Relaxed structures: Im-3m Li(111) on Fddd RuGa2(010)

1 cell of Li(111) on 1 of RuGa2(010), with [1-10] along [100]; the film is strained by +1.9% and −4.0% in the plane and +0.8% along its normal. The learned potential PET-MAD placed the film on the substrate, for up to three pairs of terminations. DFT then relaxed up to 6 Å on each side of the interface, with the rest of the substrate held and the rest of the film rigid, and the same atoms of each slab alone.

The interface (Ga22Li12Ru11), relaxed in r2SCAN+rVV10:
45
Lattice="4.7142 0 0 2.3571 4.3342 0 0 0 46.08" pbc="T T F"
Ga 2.378 4.318 6.574
Ru 1.189 2.159 7.318
Ga 4.732 4.331 7.756
Ga 3.542 2.168 8.411
Ru 2.36 4.332 9.275
Ga 1.183 2.163 9.838
Ga 4.716 4.331 10.571
Ru 3.538 2.166 11.265
Ga 0 0 11.88
Ga 1.179 2.167 12.6
Ru 2.357 0 13.26
Ga 3.536 2.167 13.919
Ga 0 0 14.64
Ru 1.179 2.167 15.299
Ga 2.357 0 15.959
Ga 3.536 2.167 16.679
Ru 0 0 17.339
Ga 1.179 2.167 17.998
Ga 2.357 0 18.719
Ru 3.536 2.167 19.378
Ga 0 0 20.038
Ga 1.179 2.167 20.758
Ru 2.357 0 21.418
Ga 3.536 2.167 22.077
Ga 0 0 22.797
Ru 1.18 2.164 23.457
Ga 4.718 4.333 24.112
Ga 3.542 2.168 24.825
Ru 2.359 4.329 25.471
Ga 1.19 2.147 26.232
Ga 4.777 4.324 26.869
Ru 3.525 2.172 27.473
Ga 0.149 0.058 28.06
Li 5.692 2.383 28.852
Li 2.867 0.597 29.592
Li 3.156 3.131 30.321
Li 5.275 1.435 31.571
Li 5.284 4.197 32.483
Li 2.882 2.657 33.392
Li 5.211 1.112 34.573
Li 5.214 3.964 35.453
Li 2.859 2.486 36.582
Li 5.216 1.016 37.615
Li 5.217 3.859 38.303
Li 2.86 2.361 39.638

The strained slab of Im-3m Li(111) alone (Li12), relaxed in r2SCAN+rVV10:
12
Lattice="4.7142 0 0 2.3571 4.3342 0 0 0 25.6" pbc="T T F"
Li 5.298 1.373 7.167
Li 5.299 4.206 8.431
Li 2.942 2.718 9.134
Li 5.303 1.237 10.231
Li 5.303 4.065 11.312
Li 2.952 2.565 12.225
Li 0.599 1.078 13.329
Li 5.316 3.93 14.209
Li 2.961 2.451 15.338
Li 0.604 0.982 16.371
Li 5.319 3.825 17.059
Li 2.962 2.327 18.394
